Relaxed crystal structures

InAlSnO4 (P4/nmm), relaxed in r2SCAN+rVV10:
{"group": "P4/nmm", "origin": 2, "cell": {"a": 3.713, "c": 15.534}, "sites": [["In", "2c", 0.25, 0.25, 0.274], ["Al", "2c", 0.25, 0.25, 0.0413], ["Sn", "2c", 0.25, 0.25, 0.5838], ["O", "2a", 0.75, 0.25, 0], ["O", "2c", 0.25, 0.25, 0.1491], ["O", "4f", 0.75, 0.25, 0.3415]]}

InAlSnO4 (C2/m), relaxed in r2SCAN+rVV10:
{"group": "C2/m", "cell": {"a": 21.127, "b": 3.19, "c": 5.867, "beta": 100.53}, "sites": [["Al", "4i", 0.0512, 0, 0.7843], ["In", "4i", 0.594, 0, 0.3016], ["Sn", "4i", 0.2108, 0, 0.7029], ["O", "4i", 0.0957, 0, 0.0677], ["O", "4i", 0.0996, 0, 0.5655], ["O", "4i", 0.4893, 0, 0.2481], ["O", "4i", 0.6973, 0, 0.4515]]}

InAlO3 (C2/m), relaxed in r2SCAN+rVV10:
{"group": "C2/m", "cell": {"a": 12.784, "b": 3.157, "c": 5.906, "beta": 101.26}, "sites": [["Al", "4i", 0.0888, 0, 0.7903], ["In", "4i", 0.6527, 0, 0.3099], ["O", "4i", 0.1548, 0, 0.0786], ["O", "4i", 0.1696, 0, 0.575], ["O", "4i", 0.4795, 0, 0.2519]]}

InAlSnO4 (Pnma), relaxed in r2SCAN+rVV10:
{"group": "Pnma", "cell": {"a": 12.149, "b": 3.067, "c": 10.419}, "sites": [["Sn", "4c", 0.1161, 0.25, 0.9575], ["Al", "4c", 0.6833, 0.25, 0.8535], ["In", "4c", 0.5653, 0.25, 0.1767], ["O", "4c", -0.0106, 0.25, 0.1049], ["O", "4c", 0.8093, 0.25, 0.9434], ["O", "4c", 0.2134, 0.25, 0.8091], ["O", "4c", 0.3818, 0.25, 0.1062]]}

InAlSnO4 (C2/m), relaxed in r2SCAN+rVV10:
{"group": "C2/m", "cell": {"a": 104.172, "b": 3.204, "c": 5.857, "beta": 91.46}, "sites": [["Al", "4i", 0.0105, 0, 0.7583], ["Al", "4i", 0.5705, 0, 0.5771], ["Al", "4i", 0.5495, 0, 0.0606], ["Al", "4i", 0.1301, 0, 0.3949], ["Al", "4i", 0.1096, 0, 0.8817], ["In", "4i", 0.5183, 0, 0.2543], ["In", "4i", 0.0784, 0, 0.0725], ["In", "4i", 0.0416, 0, 0.5645], ["In", "4i", 0.6387, 0, -0.1122], ["In", "4i", 0.6015, 0, 0.3868], ["Sn", "4i", 0.1615, 0, 0.23], ["Sn", "4i", 0.679, 0, 0.8], ["Sn", "4i", 0.2004, 0, 0.1923], ["Sn", "4i", 0.7197, 0, 0.7917], ["Sn", "4i", 0.2402, 0, 0.1983], ["O", "4i", 0.0185, 0, 0.024], ["O", "4i", 0.0203, 0, 0.5125], ["O", "4i", 0.4975, 0, 0.2588], ["O", "4i", 0.5784, 0, 0.8425], ["O", "4i", 0.5802, 0, 0.3313], ["O", "4i", 0.0575, 0, 0.0777], ["O", "4i", 0.5415, 0, 0.7949], ["O", "4i", 0.5397, 0, 0.3063], ["O", "4i", 0.0625, 0, 0.56], ["O", "4i", 0.1389, 0, 0.6541], ["O", "4i", 0.1397, 0, 0.1476], ["O", "4i", 0.6177, 0, 0.8961], ["O", "4i", 0.1014, 0, 0.6174], ["O", "4i", 0.0997, 0, 0.1268], ["O", "4i", 0.6222, 0, 0.3833], ["O", "4i", 0.6594, 0, -0.0163], ["O", "4i", 0.1801, 0, 0.0427], ["O", "4i", 0.6999, 0, -0.0535], ["O", "4i", 0.22, 0, 0.0375], ["O", "4i", 0.74, 0, -0.0475]]}

InAlSnO4 (P21/c), relaxed in r2SCAN+rVV10:
{"group": "P2_1/c", "cell": {"a": 13.567, "b": 5.101, "c": 5.411, "beta": 106.19}, "sites": [["Al", "4e", 0.0763, -0.0013, 0.3742], ["In", "4e", 0.2, 0.0022, 0.9175], ["Sn", "4e", 0.3871, 0.5007, 0.1428], ["O", "4e", 0.0506, 0.8287, 0.6829], ["O", "4e", 0.1248, 0.3028, 0.6476], ["O", "4e", 0.2253, 0.8881, 0.5397], ["O", "4e", 0.3514, 0.3618, 0.472]]}

InAlSnO4 (Pnma), relaxed in r2SCAN+rVV10:
{"group": "Pnma", "cell": {"a": 13.943, "b": 6.35, "c": 5.064}, "sites": [["In", "4a", 0, 0, 0], ["Al", "4c", 0.0742, 0.25, 0.4419], ["Sn", "4c", 0.3258, 0.25, 0.0044], ["O", "4c", 0.0661, 0.25, 0.7837], ["O", "4c", 0.4569, 0.25, 0.233], ["O", "8d", 0.1129, 0.0075, 0.3031]]}

InAlSnO4 (C2/m), relaxed in r2SCAN+rVV10:
{"group": "C2/m", "cell": {"a": 101.979, "b": 3.159, "c": 5.883, "beta": 90.99}, "sites": [["Al", "4i", 0.0098, 0, 0.7548], ["Al", "4i", 0.0921, 0, 0.8963], ["Al", "4i", 0.0726, 0, 0.3867], ["Al", "4i", 0.1747, 0, 1.0348], ["Al", "4i", 0.1549, 0, 0.526], ["In", "4i", 0.5199, 0, 0.2387], ["In", "4i", 0.6023, 0, 0.3802], ["In", "4i", 0.5625, 0, 0.9028], ["In", "4i", 0.6845, 0, 0.5234], ["In", "4i", 0.6449, 0, 1.0424], ["Sn", "4i", 0.0412, 0, 0.5706], ["Sn", "4i", 0.1235, 0, 0.7124], ["Sn", "4i", 0.2068, 0, 0.8525], ["Sn", "4i", 0.2316, 0, 0.2752], ["Sn", "4i", 0.7395, 0, 0.7903], ["O", "4i", 0.0186, 0, 0.0115], ["O", "4i", 0.0205, 0, 0.5167], ["O", "4i", 0.4985, 0, 0.2608], ["O", "4i", 0.5403, 0, 0.3436], ["O", "4i", 0.101, 0, 0.1529], ["O", "4i", 0.1029, 0, 0.6583], ["O", "4i", 0.5808, 0, 0.4023], ["O", "4i", 0.6227, 0, 0.4853], ["O", "4i", 0.0638, 0, 0.13], ["O", "4i", 0.0618, 0, 0.6248], ["O", "4i", 0.5839, 0, 0.8807], ["O", "4i", 0.5421, 0, 0.7978], ["O", "4i", 0.184, 0, 0.2884], ["O", "4i", 0.1852, 0, 0.7935], ["O", "4i", 0.6631, 0, 0.5397], ["O", "4i", 0.705, 0, 0.6223], ["O", "4i", 0.146, 0, 0.2696], ["O", "4i", 0.1442, 0, 0.7651], ["O", "4i", 0.6664, 0, 1.023], ["O", "4i", 0.6245, 0, 0.9391]]}

InAlSnO4 (Pnma), relaxed in r2SCAN+rVV10:
{"group": "Pnma", "cell": {"a": 11.065, "b": 3.178, "c": 10.721}, "sites": [["In", "4c", 0.1084, 0.25, 0.9235], ["Al", "4c", 0.6661, 0.25, 0.9005], ["Sn", "4c", 0.6253, 0.25, 0.2008], ["O", "4c", 1.0201, 0.25, 0.1142], ["O", "4c", 0.7766, 0.25, 1.0217], ["O", "4c", 0.2372, 0.25, 0.7518], ["O", "4c", 0.3994, 0.25, 0.0913]]}

InAlO3 (P21/c), relaxed in r2SCAN+rVV10:
{"group": "P2_1/c", "cell": {"a": 8.878, "b": 5.123, "c": 5.451, "beta": 122.3}, "sites": [["Al", "4e", 0.1318, -0.0131, 0.434], ["In", "4e", 0.3473, 0.0076, 0.0784], ["O", "4e", 0.0832, 0.833, 0.7211], ["O", "4e", 0.2222, 0.3097, 0.7613], ["O", "4e", 0.3797, 0.8797, 0.7195]]}

InAlSnO4 (Pc), relaxed in r2SCAN+rVV10:
{"group": "Pc", "cell": {"a": 13.619, "b": 5.125, "c": 5.357, "beta": 107.19}, "sites": [["Al", "2a", 0.082, 0.7515, 0.378], ["In", "2a", 0.2064, 0.7478, 0.9279], ["In", "2a", 0.9227, 0.7478, 0.6753], ["Al", "2a", 0.7989, 0.7515, 0.1244], ["Sn", "2a", 0.3962, 0.2475, 0.165], ["Sn", "2a", 0.6253, 0.255, 0.872], ["O", "2a", 0.0629, 0.5587, 0.6815], ["O", "2a", 0.1226, 0.0437, 0.6341], ["O", "2a", 0.233, 0.6453, 0.5423], ["O", "2a", 0.356, 0.1134, 0.4929], ["O", "2a", 0.945, 0.8595, 0.2866], ["O", "2a", 0.8424, 0.4535, 0.3887], ["O", "2a", 0.7731, 0.9328, 0.4259], ["O", "2a", 0.6666, 0.3765, 0.5411]]}

InAlO3 (R3c), relaxed in r2SCAN+rVV10:
{"group": "R3c", "cell": {"a": 5.133, "c": 13.267}, "sites": [["In", "6a", 0, 0, 0.287], ["Al", "6a", 0, 0, 0.0084], ["O", "18b", 0.0675, 0.3437, 0.0808]]}

InAlSnO4 (C2/m), relaxed in r2SCAN:
{"group": "C2/m", "cell": {"a": 21.242, "b": 3.199, "c": 5.892, "beta": 100.66}, "sites": [["Al", "4i", 0.0513, 0, 0.7853], ["In", "4i", 0.5934, 0, 0.303], ["Sn", "4i", 0.2106, 0, 0.7008], ["O", "4i", 0.0948, 0, 0.0697], ["O", "4i", 0.0994, 0, 0.5668], ["O", "4i", 0.4889, 0, 0.2482], ["O", "4i", 0.697, 0, 0.4516]]}

InAlSnO4 (Pc), relaxed in r2SCAN:
{"group": "Pc", "cell": {"a": 13.843, "b": 5.144, "c": 5.385, "beta": 107.14}, "sites": [["Al", "2a", 0.081, 0.7516, 0.377], ["In", "2a", 0.203, 0.7474, 0.9257], ["In", "2a", 0.9236, 0.7477, 0.6722], ["Al", "2a", 0.8024, 0.7524, 0.1227], ["Sn", "2a", 0.3898, 0.2455, 0.164], ["Sn", "2a", 0.631, 0.2575, 0.8686], ["O", "2a", 0.0622, 0.5589, 0.6817], ["O", "2a", 0.1214, 0.0439, 0.6344], ["O", "2a", 0.2298, 0.6442, 0.5426], ["O", "2a", 0.3504, 0.1139, 0.4913], ["O", "2a", 0.9463, 0.8606, 0.2866], ["O", "2a", 0.8457, 0.4524, 0.3887], ["O", "2a", 0.7767, 0.9322, 0.4247], ["O", "2a", 0.6727, 0.3768, 0.5407]]}

InAlSnO4 (P21/m), relaxed in r2SCAN+rVV10:
{"group": "P2_1/m", "cell": {"a": 10.544, "b": 3.305, "c": 11.005, "beta": 108.71}, "sites": [["In", "2e", 0.1153, 0.25, 0.458], ["In", "2e", 0.6341, 0.25, 0.6145], ["Al", "2e", 0.5544, 0.25, 0.9201], ["Al", "2e", 0.6199, 0.25, 0.3113], ["Sn", "2e", 0.1544, 0.25, 0.8116], ["Sn", "2e", 0.1555, 0.25, 0.1156], ["O", "2e", 0.0262, 0.25, 0.6134], ["O", "2e", 0.2169, 0.25, 0.3182], ["O", "2e", 0.4177, 0.25, 0.0143], ["O", "2e", 0.4367, 0.25, 0.7593], ["O", "2e", 0.4927, 0.25, 0.396], ["O", "2e", 0.7069, 0.25, 0.8582], ["O", "2e", 0.7473, 0.25, 0.4693], ["O", "2e", 0.7485, 0.25, 0.2282]]}
